Relaxed structures: Im-3m Li(100) on P42/mnm MoO2(001)

2 cells of Li(100) on 1 of MoO2(001), with [011] along [100]; the film is strained by +0.0% and +0.0% in the plane and +0.2% along its normal. The learned potential PET-MAD placed the film on the substrate, for up to three pairs of terminations. DFT then relaxed up to 6 Å on each side of the interface, with the rest of the substrate held and the rest of the film rigid, and the same atoms of each slab alone.

The interface (Li14Mo9O18), relaxed in r2SCAN+rVV10:
41
Lattice="4.912 0 0 0 4.912 0 0 0 35.84" pbc="T T F"
O 1.306 1.305 6.99
O 3.607 3.607 6.982
Mo 4.91 4.91 7.235
Mo 2.455 2.452 8.343
O 3.824 1.087 8.39
O 1.086 3.823 8.385
O 1.378 1.375 9.672
O 3.535 3.534 9.671
Mo 0 4.91 9.679
Mo 2.457 2.454 10.906
O 3.851 1.058 11.085
O 1.057 3.852 11.084
Mo 0 0 12.493
O 1.382 1.382 12.493
O 3.53 3.53 12.493
O 3.853 1.065 13.875
Mo 2.457 2.457 13.925
O 1.063 3.85 13.875
Mo 0.002 0.001 15.172
O 1.376 1.369 15.205
O 3.542 3.546 15.204
Mo 2.46 2.459 16.41
O 3.795 1.125 16.652
O 1.117 3.786 16.652
Mo 0.008 0.007 17.683
O 1.406 1.403 18.03
O 3.512 3.516 18.021
Li 0.001 2.467 18.741
Li 2.47 0.005 18.753
Li 2.46 2.465 19.334
Li 0.026 0.024 20.461
Li 2.489 0.034 21.938
Li 0.036 2.487 21.932
Li 0.034 0.033 23.795
Li 2.49 2.489 23.795
Li 2.488 0.035 25.482
Li 0.032 2.491 25.482
Li 0.031 0.04 27.16
Li 2.487 2.496 27.16
Li 2.483 0.042 29.012
Li 0.027 2.498 29.012

The strained slab of Im-3m Li(100) alone (Li14), relaxed in r2SCAN+rVV10:
14
Lattice="4.912 0 0 0 4.912 0 0 0 24" pbc="T T F"
Li 2.506 0.043 6.595
Li 0.05 2.499 6.595
Li 0.05 0.042 8.467
Li 2.505 2.498 8.468
Li 2.505 0.039 10.218
Li 0.05 2.495 10.218
Li 0.049 0.037 11.992
Li 2.505 2.493 11.992
Li 2.503 0.04 13.679
Li 0.047 2.496 13.679
Li 0.046 0.045 15.357
Li 2.502 2.501 15.357
Li 2.498 0.047 17.209
Li 0.042 2.503 17.209
